Relaxed structures from a DFT study of an adlayer of atomic C on Al/Ni-terminated NiAl(110)

They can include metastable forms and reference structures, such as a clean host or a free molecule. Learned potentials proposed many of the starting structures, and made any amorphous part.

A slab (Al32CNi32), relaxed in rev-vdW-DF2 with the first 32 atoms held:
65
Lattice="9.9787 0 0 -3.3262 9.408 0 0 0 20" pbc="T T F"
Ni 0 0 6
Al 2.495 0 6
Ni 4.989 0 6
Al 7.484 0 6
Al -0.832 2.352 6
Ni 1.663 2.352 6
Al 4.158 2.352 6
Ni 6.652 2.352 6
Ni -1.663 4.704 6
Al 0.832 4.704 6
Ni 3.326 4.704 6
Al 5.821 4.704 6
Al -2.495 7.056 6
Ni 0 7.056 6
Al 2.495 7.056 6
Ni 4.989 7.056 6
Al 0.832 1.176 8.037
Ni 3.326 1.176 8.037
Al 5.821 1.176 8.037
Ni 8.316 1.176 8.037
Ni 0 3.528 8.037
Al 2.495 3.528 8.037
Ni 4.989 3.528 8.037
Al 7.484 3.528 8.037
Al -0.832 5.88 8.037
Ni 1.663 5.88 8.037
Al 4.158 5.88 8.037
Ni 6.653 5.88 8.037
Ni -1.663 8.232 8.037
Al 0.832 8.232 8.037
Ni 3.326 8.232 8.037
Al 5.821 8.232 8.037
Ni 1.688 2.341 10.022
Al 4.177 2.338 10.037
Al -0.812 2.38 10.033
Al 0.831 4.704 10.042
Ni 3.344 4.683 10.023
Ni 8.297 4.724 10.022
Al 2.474 7.027 10.034
Ni -0.025 7.066 10.023
Al 7.464 7.07 10.037
Al 2.495 -0.001 10.058
Ni 9.962 0.003 10.059
Ni 6.661 2.338 10.059
Al 5.82 4.704 10.058
Ni 4.98 7.07 10.059
Ni 1.679 9.404 10.058
Al 7.484 0 10.164
Ni 3.376 1.177 11.976
Ni 5.004 3.478 11.977
Ni 0.032 3.572 11.982
Ni 1.629 5.832 11.982
Ni 6.636 5.927 11.976
Ni -1.716 8.229 11.977
Ni 8.511 1.453 12.108
Ni 3.128 7.952 12.11
Al 0.929 1.209 12.174
Al 5.837 1.165 12.221
Al 2.509 3.517 12.182
Al 7.482 3.631 12.174
Al 4.16 5.775 12.175
Al -0.846 5.89 12.182
Al 0.733 8.199 12.175
Al 5.804 8.242 12.221
C 4.157 9.407 12.518

A slab (Al32CNi32), relaxed in rev-vdW-DF2 with the first 32 atoms held:
65
Lattice="9.9787 0 0 -3.3262 9.408 0 0 0 20" pbc="T T F"
Ni 0 0 6
Al 2.495 0 6
Ni 4.989 0 6
Al 7.484 0 6
Al -0.832 2.352 6
Ni 1.663 2.352 6
Al 4.158 2.352 6
Ni 6.652 2.352 6
Ni -1.663 4.704 6
Al 0.832 4.704 6
Ni 3.326 4.704 6
Al 5.821 4.704 6
Al -2.495 7.056 6
Ni 0 7.056 6
Al 2.495 7.056 6
Ni 4.989 7.056 6
Al 0.832 1.176 8.037
Ni 3.326 1.176 8.037
Al 5.821 1.176 8.037
Ni 8.316 1.176 8.037
Ni 0 3.528 8.037
Al 2.495 3.528 8.037
Ni 4.989 3.528 8.037
Al 7.484 3.528 8.037
Al -0.832 5.88 8.037
Ni 1.663 5.88 8.037
Al 4.158 5.88 8.037
Ni 6.653 5.88 8.037
Ni -1.663 8.232 8.037
Al 0.832 8.232 8.037
Ni 3.326 8.232 8.037
Al 5.821 8.232 8.037
Ni 0.001 0 10.037
Al 2.494 0.043 10.027
Al 4.117 2.337 10.026
Ni 6.606 2.286 10.034
Ni 3.326 4.703 10.038
Ni 0.045 7.121 10.033
Al 2.536 7.07 10.026
Ni 1.663 9.407 10.012
Al 4.158 9.364 10.026
Al 9.098 2.336 10.083
Ni 1.608 2.39 10.054
Ni -1.663 4.703 10.133
Al 5.822 4.653 10.083
Al 0.83 4.754 10.083
Ni 5.045 7.017 10.055
Al -2.446 7.072 10.083
Ni 8.26 1.01 11.964
Ni 3.273 1.214 11.977
Ni 4.851 3.419 11.965
Ni -0.097 3.596 11.984
Ni 6.751 5.811 11.983
Ni 1.802 5.988 11.965
Ni 3.381 8.193 11.977
Ni -1.606 8.398 11.967
Al 5.751 1.075 12.195
Al 0.77 1.238 12.162
Al 2.415 3.565 12.162
Al 4.237 5.841 12.162
Al 5.884 8.171 12.162
Al 0.903 8.332 12.196
Al 7.232 3.173 12.283
C -1.662 4.705 12.311
Al -0.577 6.236 12.285

A slab (Al32C4Ni32), relaxed in rev-vdW-DF2 with the first 32 atoms held:
68
Lattice="9.9787 0 0 -3.3262 9.408 0 0 0 20" pbc="T T F"
Ni 0 0 6
Al 2.495 0 6
Ni 4.989 0 6
Al 7.484 0 6
Al -0.832 2.352 6
Ni 1.663 2.352 6
Al 4.158 2.352 6
Ni 6.652 2.352 6
Ni -1.663 4.704 6
Al 0.832 4.704 6
Ni 3.326 4.704 6
Al 5.821 4.704 6
Al -2.495 7.056 6
Ni 0 7.056 6
Al 2.495 7.056 6
Ni 4.989 7.056 6
Al 0.832 1.176 8.037
Ni 3.326 1.176 8.037
Al 5.821 1.176 8.037
Ni 8.316 1.176 8.037
Ni 0 3.528 8.037
Al 2.495 3.528 8.037
Ni 4.989 3.528 8.037
Al 7.484 3.528 8.037
Al -0.832 5.88 8.037
Ni 1.663 5.88 8.037
Al 4.158 5.88 8.037
Ni 6.653 5.88 8.037
Ni -1.663 8.232 8.037
Al 0.832 8.232 8.037
Ni 3.326 8.232 8.037
Al 5.821 8.232 8.037
Al 0.832 4.702 10.002
Al 5.822 4.702 10.002
Al -0.831 9.406 10.002
Al 4.158 9.407 10.002
Ni 1.664 2.349 10.059
Ni 6.654 2.35 10.059
Al -0.831 2.352 10.129
Al 4.158 2.352 10.129
Ni -1.662 4.703 10.059
Ni 3.328 4.703 10.059
Al -2.494 7.056 10.129
Ni 0.001 7.054 10.059
Al 2.496 7.056 10.129
Ni 4.991 7.054 10.059
Ni -3.325 9.407 10.059
Ni 1.665 9.407 10.059
Ni 3.177 0.966 12.087
Ni 8.167 0.966 12.087
Ni 0.147 3.735 12.083
Ni 5.137 3.735 12.083
Ni 1.514 5.67 12.086
Ni 6.504 5.67 12.087
Ni -1.515 8.438 12.084
Ni 3.473 8.439 12.083
Al 0.775 1.215 12.183
Al 5.764 1.216 12.183
Al 2.553 3.487 12.182
Al 7.543 3.486 12.183
Al -0.889 5.919 12.183
Al 4.101 5.919 12.183
Al 0.89 8.19 12.183
Al 5.879 8.19 12.182
C -0.831 2.35 12.643
C 4.158 2.35 12.642
C -2.494 7.054 12.643
C 2.495 7.054 12.642

A slab (Al32C4Ni32), relaxed in rev-vdW-DF2 with the first 32 atoms held:
68
Lattice="9.9787 0 0 -3.3262 9.408 0 0 0 20" pbc="T T F"
Ni 0 0 6
Al 2.495 0 6
Ni 4.989 0 6
Al 7.484 0 6
Al -0.832 2.352 6
Ni 1.663 2.352 6
Al 4.158 2.352 6
Ni 6.652 2.352 6
Ni -1.663 4.704 6
Al 0.832 4.704 6
Ni 3.326 4.704 6
Al 5.821 4.704 6
Al -2.495 7.056 6
Ni 0 7.056 6
Al 2.495 7.056 6
Ni 4.989 7.056 6
Al 0.832 1.176 8.037
Ni 3.326 1.176 8.037
Al 5.821 1.176 8.037
Ni 8.316 1.176 8.037
Ni 0 3.528 8.037
Al 2.495 3.528 8.037
Ni 4.989 3.528 8.037
Al 7.484 3.528 8.037
Al -0.832 5.88 8.037
Ni 1.663 5.88 8.037
Al 4.158 5.88 8.037
Ni 6.653 5.88 8.037
Ni -1.663 8.232 8.037
Al 0.832 8.232 8.037
Ni 3.326 8.232 8.037
Al 5.821 8.232 8.037
Al 2.494 0 10.003
Al -0.832 2.351 10.003
Al 5.821 4.704 10.003
Al 2.494 7.055 10.003
Ni 5.011 0.03 10.059
Al 7.484 0 10.125
Ni 6.63 2.321 10.058
Ni 1.684 2.382 10.059
Al 4.158 2.352 10.126
Ni -1.642 4.735 10.059
Al 0.832 4.704 10.126
Ni 3.305 4.673 10.058
Ni -0.022 7.026 10.058
Al -2.495 7.056 10.126
Ni 5.011 7.087 10.059
Ni 6.63 9.377 10.058
Ni 3.195 0.994 12.079
Al 0.83 1.175 12.117
Ni 8.445 1.36 12.079
Ni -0.13 3.345 12.078
Al 7.483 3.528 12.117
Ni 5.119 3.712 12.077
Ni 6.523 5.697 12.08
Al 4.157 5.88 12.117
Ni 1.793 6.064 12.078
Ni 3.196 8.05 12.08
Al 0.831 8.232 12.117
Ni -1.533 8.416 12.078
Al 5.821 1.177 12.219
Al 2.495 3.528 12.219
Al -0.831 5.881 12.219
Al 5.82 8.233 12.219
C 7.484 0.001 12.699
C 4.158 2.353 12.698
C 0.832 4.704 12.697
C -2.495 7.057 12.698

A slab (Al32C5Ni32), relaxed in rev-vdW-DF2 with the first 32 atoms held:
69
Lattice="9.9787 0 0 -3.3262 9.408 0 0 0 20" pbc="T T F"
Ni 0 0 6
Al 2.495 0 6
Ni 4.989 0 6
Al 7.484 0 6
Al -0.832 2.352 6
Ni 1.663 2.352 6
Al 4.158 2.352 6
Ni 6.652 2.352 6
Ni -1.663 4.704 6
Al 0.832 4.704 6
Ni 3.326 4.704 6
Al 5.821 4.704 6
Al -2.495 7.056 6
Ni 0 7.056 6
Al 2.495 7.056 6
Ni 4.989 7.056 6
Al 0.832 1.176 8.037
Ni 3.326 1.176 8.037
Al 5.821 1.176 8.037
Ni 8.316 1.176 8.037
Ni 0 3.528 8.037
Al 2.495 3.528 8.037
Ni 4.989 3.528 8.037
Al 7.484 3.528 8.037
Al -0.832 5.88 8.037
Ni 1.663 5.88 8.037
Al 4.158 5.88 8.037
Ni 6.653 5.88 8.037
Ni -1.663 8.232 8.037
Al 0.832 8.232 8.037
Ni 3.326 8.232 8.037
Al 5.821 8.232 8.037
Al 7.483 0.043 9.974
Ni 1.663 2.281 10.015
Al 4.147 2.362 9.99
Ni 6.652 2.413 10.007
Ni 8.24 4.733 10.005
Al 7.46 7.093 9.999
Ni -0.009 0.073 10.068
Al -0.809 2.428 10.142
Al 0.801 4.655 10.072
Ni 3.267 4.708 10.133
Al 5.748 4.752 10.114
Ni 0.018 6.991 10.101
Al 2.511 7.057 10.115
Ni 4.988 7.121 10.136
Al -0.806 9.347 10.091
Ni 1.648 9.379 10.056
Ni 3.447 1.343 12.041
Ni 8.052 1.288 11.952
Al 5.747 1.258 12.086
Ni 4.673 3.418 12.094
Al 7.301 3.582 12.137
Ni 6.746 6.11 12.075
Ni -1.634 7.874 12.058
Ni 3.541 8.519 12.058
Al 1.107 0.949 12.191
Al 2.28 3.415 12.183
Al -0.86 5.612 12.186
Ni 1.579 5.721 12.178
Al 4.158 5.962 12.231
Al 0.967 8.178 12.194
Al 5.947 8.409 12.358
C 5.708 4.759 12.647
C 2.603 7.133 12.708
C -0.622 9.226 12.66
C 0.58 4.337 12.82
Ni -0.371 2.811 12.891
C 9.344 0.926 13.13

A slab (Al32C5Ni32), relaxed in rev-vdW-DF2 with the first 32 atoms held:
69
Lattice="9.9787 0 0 -3.3262 9.408 0 0 0 20" pbc="T T F"
Ni 0 0 6
Al 2.495 0 6
Ni 4.989 0 6
Al 7.484 0 6
Al -0.832 2.352 6
Ni 1.663 2.352 6
Al 4.158 2.352 6
Ni 6.652 2.352 6
Ni -1.663 4.704 6
Al 0.832 4.704 6
Ni 3.326 4.704 6
Al 5.821 4.704 6
Al -2.495 7.056 6
Ni 0 7.056 6
Al 2.495 7.056 6
Ni 4.989 7.056 6
Al 0.832 1.176 8.037
Ni 3.326 1.176 8.037
Al 5.821 1.176 8.037
Ni 8.316 1.176 8.037
Ni 0 3.528 8.037
Al 2.495 3.528 8.037
Ni 4.989 3.528 8.037
Al 7.484 3.528 8.037
Al -0.832 5.88 8.037
Ni 1.663 5.88 8.037
Al 4.158 5.88 8.037
Ni 6.653 5.88 8.037
Ni -1.663 8.232 8.037
Al 0.832 8.232 8.037
Ni 3.326 8.232 8.037
Al 5.821 8.232 8.037
Ni 0 0 10.018
Ni 4.989 0 10.01
Al 9.093 2.364 10.043
Ni 1.609 2.45 9.971
Al 5.85 4.623 10.024
Al 0.802 4.785 10.024
Al -2.441 7.044 10.044
Ni 5.043 6.958 9.971
Al 2.519 0.085 10.108
Ni 6.59 2.228 10.135
Al 4.104 2.359 10.076
Ni 3.326 4.704 10.088
Al 2.548 7.049 10.076
Ni 0.063 7.18 10.136
Al 4.134 9.323 10.108
Ni -1.663 4.704 10.183
Ni 8.538 0.995 11.959
Al 0.85 1.324 12.039
Ni 4.927 3.633 12.037
Ni -0.027 3.664 11.965
Ni 6.679 5.744 11.965
Ni 1.725 5.774 12.037
Al 5.805 8.084 12.04
Ni -1.884 8.413 11.96
Al 5.428 1.237 12.207
Al 2.388 3.496 12.213
Al 4.265 5.912 12.213
Al 1.224 8.171 12.208
C -1.664 4.704 12.301
Al 7.289 3.113 12.522
Al -0.636 6.294 12.524
Ni 3.058 0.64 12.799
C 3.857 2.314 12.793
C 2.795 7.093 12.793
Ni 3.595 8.767 12.796
C 7.202 1.203 13.142
C -0.549 8.203 13.144

A slab (Al32C5Ni32), relaxed in rev-vdW-DF2 with the first 32 atoms held:
69
Lattice="9.9787 0 0 -3.3262 9.408 0 0 0 20" pbc="T T F"
Ni 0 0 6
Al 2.495 0 6
Ni 4.989 0 6
Al 7.484 0 6
Al -0.832 2.352 6
Ni 1.663 2.352 6
Al 4.158 2.352 6
Ni 6.652 2.352 6
Ni -1.663 4.704 6
Al 0.832 4.704 6
Ni 3.326 4.704 6
Al 5.821 4.704 6
Al -2.495 7.056 6
Ni 0 7.056 6
Al 2.495 7.056 6
Ni 4.989 7.056 6
Al 0.832 1.176 8.037
Ni 3.326 1.176 8.037
Al 5.821 1.176 8.037
Ni 8.316 1.176 8.037
Ni 0 3.528 8.037
Al 2.495 3.528 8.037
Ni 4.989 3.528 8.037
Al 7.484 3.528 8.037
Al -0.832 5.88 8.037
Ni 1.663 5.88 8.037
Al 4.158 5.88 8.037
Ni 6.653 5.88 8.037
Ni -1.663 8.232 8.037
Al 0.832 8.232 8.037
Ni 3.326 8.232 8.037
Al 5.821 8.232 8.037
Al 7.483 7.055 9.949
Al -0.825 2.358 9.992
Ni 1.68 2.378 10.049
Ni 3.308 4.678 10.049
Al 2.49 7.046 9.991
Ni 0.012 0.02 10.054
Al 2.509 0.042 10.126
Ni 5.027 0.018 10.056
Al 4.162 2.347 10.149
Ni 6.646 2.311 10.057
Al 0.798 4.728 10.104
Al 5.787 4.677 10.128
Ni 8.277 4.684 10.066
Ni 4.973 7.037 10.054
Ni 0.004 7.099 10.066
Al 4.181 9.392 10.105
Ni 6.789 6.079 11.986
Ni -1.807 8.035 11.987
Ni 8.444 1.393 12.058
Ni -0.207 3.358 12.081
Al 2.316 3.654 12.147
Ni 1.754 6.128 12.078
Ni 3.162 8.038 12.059
Al 5.993 1.054 12.212
Al 0.848 1.157 12.169
Al 7.376 3.574 12.181
Al -0.821 5.872 12.173
Al 4.182 5.871 12.171
Al 5.811 8.238 12.159
Al 0.752 8.317 12.181
Ni 3.32 1.51 12.441
Ni 4.672 3.419 12.441
C 4.255 9.338 12.645
C 0.745 4.764 12.665
C 5.812 4.768 12.684
C -0.896 9.393 12.683
C 4.729 1.947 13.427

A slab (Al32C5Ni32), relaxed in rev-vdW-DF2 with the first 32 atoms held:
69
Lattice="9.9787 0 0 -3.3262 9.408 0 0 0 20" pbc="T T F"
Ni 0 0 6
Al 2.495 0 6
Ni 4.989 0 6
Al 7.484 0 6
Al -0.832 2.352 6
Ni 1.663 2.352 6
Al 4.158 2.352 6
Ni 6.652 2.352 6
Ni -1.663 4.704 6
Al 0.832 4.704 6
Ni 3.326 4.704 6
Al 5.821 4.704 6
Al -2.495 7.056 6
Ni 0 7.056 6
Al 2.495 7.056 6
Ni 4.989 7.056 6
Al 0.832 1.176 8.037
Ni 3.326 1.176 8.037
Al 5.821 1.176 8.037
Ni 8.316 1.176 8.037
Ni 0 3.528 8.037
Al 2.495 3.528 8.037
Ni 4.989 3.528 8.037
Al 7.484 3.528 8.037
Al -0.832 5.88 8.037
Ni 1.663 5.88 8.037
Al 4.158 5.88 8.037
Ni 6.653 5.88 8.037
Ni -1.663 8.232 8.037
Al 0.832 8.232 8.037
Ni 3.326 8.232 8.037
Al 5.821 8.232 8.037
Al 2.454 0.002 9.963
Ni 4.952 0.013 10.005
Al 0.867 4.706 9.979
Ni 3.354 4.697 10.022
Al 5.88 4.672 10.005
Ni 0.033 7.028 10.043
Ni 5.037 7.029 10.012
Ni 9.91 0.012 10.09
Ni 6.658 2.285 10.12
Ni 1.649 2.353 10.062
Al 4.176 2.351 10.105
Al 9.132 2.379 10.133
Ni -1.591 4.758 10.125
Al -2.475 7.069 10.144
Al 2.534 7.095 10.123
Al 4.124 9.361 10.087
Ni 3.068 1.078 12.024
Ni 1.801 5.676 11.981
Al 0.632 8.349 12.038
Ni -1.756 8.596 12.022
Ni 5.233 3.655 12.083
Ni 0.157 3.869 12.078
Ni 6.526 5.695 12.092
Al 4.161 5.833 12.096
Al 5.73 1.017 12.21
Ni 8.148 0.997 12.213
Al 0.724 1.346 12.227
Al 2.626 3.473 12.159
Al 7.583 3.559 12.21
Al 5.665 8.132 12.215
Al -0.821 6.118 12.42
C 4.22 2.304 12.647
C -0.828 2.466 12.685
C 7.4 7.15 12.653
C 3.849 9.013 12.849
Ni 2.703 7.645 13.017
C 1.001 6.745 13.178

A slab (Al32C6Ni32), relaxed in rev-vdW-DF2 with the first 32 atoms held:
70
Lattice="9.9787 0 0 -3.3262 9.408 0 0 0 20" pbc="T T F"
Ni 0 0 6
Al 2.495 0 6
Ni 4.989 0 6
Al 7.484 0 6
Al -0.832 2.352 6
Ni 1.663 2.352 6
Al 4.158 2.352 6
Ni 6.652 2.352 6
Ni -1.663 4.704 6
Al 0.832 4.704 6
Ni 3.326 4.704 6
Al 5.821 4.704 6
Al -2.495 7.056 6
Ni 0 7.056 6
Al 2.495 7.056 6
Ni 4.989 7.056 6
Al 0.832 1.176 8.037
Ni 3.326 1.176 8.037
Al 5.821 1.176 8.037
Ni 8.316 1.176 8.037
Ni 0 3.528 8.037
Al 2.495 3.528 8.037
Ni 4.989 3.528 8.037
Al 7.484 3.528 8.037
Al -0.832 5.88 8.037
Ni 1.663 5.88 8.037
Al 4.158 5.88 8.037
Ni 6.653 5.88 8.037
Ni -1.663 8.232 8.037
Al 0.832 8.232 8.037
Ni 3.326 8.232 8.037
Al 5.821 8.232 8.037
Al 9.115 2.404 9.973
Ni 3.395 4.635 9.953
Al 0.851 4.718 10.002
Al 5.858 4.672 9.971
Ni 0.015 7.093 9.951
Ni 9.932 0.061 10.062
Al 4.123 2.288 10.06
Ni 6.599 2.288 10.059
Ni 1.608 2.365 10.091
Al 2.543 6.957 10.075
Al -2.477 7.14 10.051
Ni 5.07 7.071 10.13
Ni 1.614 9.315 10.083
Al 4.125 9.358 10.132
Al 2.455 0.015 10.241
Ni -1.587 4.839 10.155
C 4.015 0.439 11.844
Ni 8.3 1.425 11.938
Ni 4.979 3.582 11.897
Ni 6.725 5.773 11.879
Ni -0.195 3.454 12.079
Al 5.811 1.224 12.217
Al 2.438 4.312 12.189
C -1.377 5.078 12.2
Ni 0.422 5.731 12.224
Ni 3.355 7.845 12.24
Al 1.028 7.901 12.152
Al 0.59 1.026 12.347
Ni 3.086 2.016 12.311
Al 7.314 3.519 12.264
Al 4.409 5.82 12.254
Al 5.786 8.227 12.306
C 2.312 6.287 12.467
C 7.417 0.016 12.598
C 1.42 2.749 12.634
Al -1.51 6.98 12.893
Ni -0.778 9.169 12.865
C -2.513 8.649 13.226

A slab (Al32C6Ni32), relaxed in rev-vdW-DF2 with the first 32 atoms held:
70
Lattice="9.9787 0 0 -3.3262 9.408 0 0 0 20" pbc="T T F"
Ni 0 0 6
Al 2.495 0 6
Ni 4.989 0 6
Al 7.484 0 6
Al -0.832 2.352 6
Ni 1.663 2.352 6
Al 4.158 2.352 6
Ni 6.652 2.352 6
Ni -1.663 4.704 6
Al 0.832 4.704 6
Ni 3.326 4.704 6
Al 5.821 4.704 6
Al -2.495 7.056 6
Ni 0 7.056 6
Al 2.495 7.056 6
Ni 4.989 7.056 6
Al 0.832 1.176 8.037
Ni 3.326 1.176 8.037
Al 5.821 1.176 8.037
Ni 8.316 1.176 8.037
Ni 0 3.528 8.037
Al 2.495 3.528 8.037
Ni 4.989 3.528 8.037
Al 7.484 3.528 8.037
Al -0.832 5.88 8.037
Ni 1.663 5.88 8.037
Al 4.158 5.88 8.037
Ni 6.653 5.88 8.037
Ni -1.663 8.232 8.037
Al 0.832 8.232 8.037
Ni 3.326 8.232 8.037
Al 5.821 8.232 8.037
Ni 0.02 0.01 10.021
Ni 1.597 2.408 9.972
Al 4.095 2.353 10.035
Al 9.086 2.355 10.001
Al 0.797 4.762 10.028
Al -2.426 7.05 9.994
Ni 5.069 6.979 9.999
Ni 1.669 9.398 10.002
Al 2.534 0.058 10.106
Ni 6.591 2.228 10.13
Ni 3.34 4.713 10.096
Al 2.567 7.056 10.052
Ni 0.078 7.158 10.121
Al 4.142 9.344 10.115
Al 5.826 4.626 10.175
Ni 8.275 4.671 10.192
Ni -0.076 3.54 11.916
Ni 8.501 1.118 11.964
Ni 1.777 5.808 11.992
Al 5.83 8.248 12.042
Ni -1.813 8.284 11.962
Al 0.92 1.234 12.074
Ni 6.871 6.027 12.07
Al 5.242 1.18 12.2
Al 2.228 3.533 12.207
Ni 4.563 3.457 12.164
C 8.314 4.606 12.208
Al 4.276 5.995 12.193
Al 1.148 8.128 12.184
Al -0.537 6.107 12.57
Al 7.078 3.232 12.749
C 5.707 4.744 12.73
Ni 3.573 8.816 12.749
C 3.491 2.083 12.808
C 2.789 7.149 12.778
C 7.052 1.292 13.042
Ni 3.011 0.368 13.108
C -0.605 7.95 13.276

A slab (Al32C6Ni32), relaxed in rev-vdW-DF2 with the first 32 atoms held:
70
Lattice="9.9787 0 0 -3.3262 9.408 0 0 0 20" pbc="T T F"
Ni 0 0 6
Al 2.495 0 6
Ni 4.989 0 6
Al 7.484 0 6
Al -0.832 2.352 6
Ni 1.663 2.352 6
Al 4.158 2.352 6
Ni 6.652 2.352 6
Ni -1.663 4.704 6
Al 0.832 4.704 6
Ni 3.326 4.704 6
Al 5.821 4.704 6
Al -2.495 7.056 6
Ni 0 7.056 6
Al 2.495 7.056 6
Ni 4.989 7.056 6
Al 0.832 1.176 8.037
Ni 3.326 1.176 8.037
Al 5.821 1.176 8.037
Ni 8.316 1.176 8.037
Ni 0 3.528 8.037
Al 2.495 3.528 8.037
Ni 4.989 3.528 8.037
Al 7.484 3.528 8.037
Al -0.832 5.88 8.037
Ni 1.663 5.88 8.037
Al 4.158 5.88 8.037
Ni 6.653 5.88 8.037
Ni -1.663 8.232 8.037
Al 0.832 8.232 8.037
Ni 3.326 8.232 8.037
Al 5.821 8.232 8.037
Al 2.476 0.086 10.018
Ni 9.891 0.071 9.961
Al 9.061 2.382 10.017
Ni 3.39 4.645 9.998
Al 0.851 4.726 10.043
Al 5.896 4.672 10.035
Al 2.615 6.964 10.034
Ni 5.104 7.026 10.048
Ni 0.092 7.082 10.027
Ni 1.693 9.268 10.025
Al 4.133 9.358 10.042
Al 4.109 2.298 10.054
Ni 6.567 2.261 10.079
Ni 1.568 2.393 10.145
Ni -1.577 4.897 10.233
Al -2.39 7.235 10.254
C 3.994 0.179 11.692
Ni 4.916 3.507 11.922
Ni 8.155 1.174 12.001
Ni 6.703 5.883 12.038
Ni -0.249 3.307 12.124
Al 4.264 5.808 12.111
Al 0.561 0.706 12.241
Al 7.261 3.45 12.221
C -1.374 4.943 12.23
Al 1.268 7.762 12.215
Al 5.417 8.188 12.248
Ni -0.913 8.606 12.199
Al 5.675 1.15 12.293
Ni 3.049 1.699 12.254
Al 2.418 4.099 12.282
Ni 0.442 5.609 12.382
C 1.368 2.466 12.493
C -2.648 7.913 12.602
C 2.315 6.072 12.82
C 3.88 9.352 13.009
Ni 3.296 7.668 13.256
Al -1.397 6.611 13.417

A slab (Al32C8Ni32), relaxed in rev-vdW-DF2 with the first 32 atoms held:
72
Lattice="9.9787 0 0 -3.3262 9.408 0 0 0 20" pbc="T T F"
Ni 0 0 6
Al 2.495 0 6
Ni 4.989 0 6
Al 7.484 0 6
Al -0.832 2.352 6
Ni 1.663 2.352 6
Al 4.158 2.352 6
Ni 6.652 2.352 6
Ni -1.663 4.704 6
Al 0.832 4.704 6
Ni 3.326 4.704 6
Al 5.821 4.704 6
Al -2.495 7.056 6
Ni 0 7.056 6
Al 2.495 7.056 6
Ni 4.989 7.056 6
Al 0.832 1.176 8.037
Ni 3.326 1.176 8.037
Al 5.821 1.176 8.037
Ni 8.316 1.176 8.037
Ni 0 3.528 8.037
Al 2.495 3.528 8.037
Ni 4.989 3.528 8.037
Al 7.484 3.528 8.037
Al -0.832 5.88 8.037
Ni 1.663 5.88 8.037
Al 4.158 5.88 8.037
Ni 6.653 5.88 8.037
Ni -1.663 8.232 8.037
Al 0.832 8.232 8.037
Ni 3.326 8.232 8.037
Al 5.821 8.232 8.037
Al 4.185 2.271 10.001
Al 0.679 4.75 9.955
Al 5.729 4.714 10.018
Al -2.478 7.036 10.043
Ni -3.176 9.401 10.025
Ni 1.887 9.377 10.035
Al 2.593 0.017 10.137
Al 7.66 0.015 10.052
Al -0.777 2.363 10.064
Ni 1.711 2.383 10.088
Ni 6.673 2.388 10.094
Ni 8.167 4.673 10.076
Al 2.516 7.02 10.108
Ni 4.984 7.024 10.074
Ni 0.004 7.056 10.129
Ni 3.287 4.583 10.161
C 1.898 3.859 11.306
C 4.498 0.866 11.634
C -1.22 3.889 11.804
Ni 1.612 5.568 12.064
Ni -1.556 8.112 12.069
Ni 3.789 8.265 12.121
Ni 4.863 2.672 12.23
Al 4.094 5.899 12.202
Al 6.056 7.858 12.239
Al 0.905 8.267 12.164
Al 6.418 0.999 12.339
Ni 8.399 2.123 12.297
Al -0.846 5.8 12.301
Al 0.462 0.849 12.376
Al 6.822 3.899 12.437
C 8.413 0.241 12.494
Ni 0.515 3.368 12.549
Ni 2.893 0.982 12.589
C 2.458 7.111 12.577
C 7.558 6.822 13.138
Al 2.93 3.619 13.193
C 4.867 4.335 13.237
C 1.658 2.118 13.366
Ni 6.125 5.779 13.511

A slab (Al32C8Ni32), relaxed in rev-vdW-DF2 with the first 32 atoms held:
72
Lattice="9.9787 0 0 -3.3262 9.408 0 0 0 20" pbc="T T F"
Ni 0 0 6
Al 2.495 0 6
Ni 4.989 0 6
Al 7.484 0 6
Al -0.832 2.352 6
Ni 1.663 2.352 6
Al 4.158 2.352 6
Ni 6.652 2.352 6
Ni -1.663 4.704 6
Al 0.832 4.704 6
Ni 3.326 4.704 6
Al 5.821 4.704 6
Al -2.495 7.056 6
Ni 0 7.056 6
Al 2.495 7.056 6
Ni 4.989 7.056 6
Al 0.832 1.176 8.037
Ni 3.326 1.176 8.037
Al 5.821 1.176 8.037
Ni 8.316 1.176 8.037
Ni 0 3.528 8.037
Al 2.495 3.528 8.037
Ni 4.989 3.528 8.037
Al 7.484 3.528 8.037
Al -0.832 5.88 8.037
Ni 1.663 5.88 8.037
Al 4.158 5.88 8.037
Ni 6.653 5.88 8.037
Ni -1.663 8.232 8.037
Al 0.832 8.232 8.037
Ni 3.326 8.232 8.037
Al 5.821 8.232 8.037
Ni 3.254 4.585 9.926
Ni 0.089 0.026 9.974
Ni 5.052 0.037 9.96
Al 7.567 0.004 10.045
Ni 6.676 2.361 10.047
Al 0.728 4.742 10.034
Ni 8.224 4.651 10.018
Al 7.45 7.022 9.966
Ni 4.979 7.071 10.033
Al 2.546 0.063 10.123
Al 4.215 2.311 10.071
Ni 1.68 2.374 10.146
Al 5.722 4.711 10.115
Al 2.536 7.056 10.122
Al 9.138 2.362 10.171
Ni -0.009 7.172 10.173
C 2.168 4.183 11.563
Ni -1.77 8.052 11.934
Ni 6.477 6.215 12.033
Al 7.267 3.757 12.132
Ni 1.259 5.876 12.123
Al 0.487 0.961 12.197
Ni 0.521 3.462 12.244
Al 3.764 5.32 12.229
C -0.054 7.373 12.207
Ni 4.106 8.316 12.235
Al 6.554 1.158 12.258
Ni 5.04 2.908 12.343
C 2.821 6.988 12.308
Al 1.537 8.504 12.272
Al 2.779 2.419 12.467
C 5.558 4.694 12.495
Al -1.14 5.753 12.463
C 4.501 1.091 12.618
C 8.333 0.351 12.931
Ni 2.859 0.191 13.122
Ni 8.656 2.139 13.128
C -0.998 3.945 13.198
Al 6.159 8.121 13.469
C -2.119 9.006 13.562
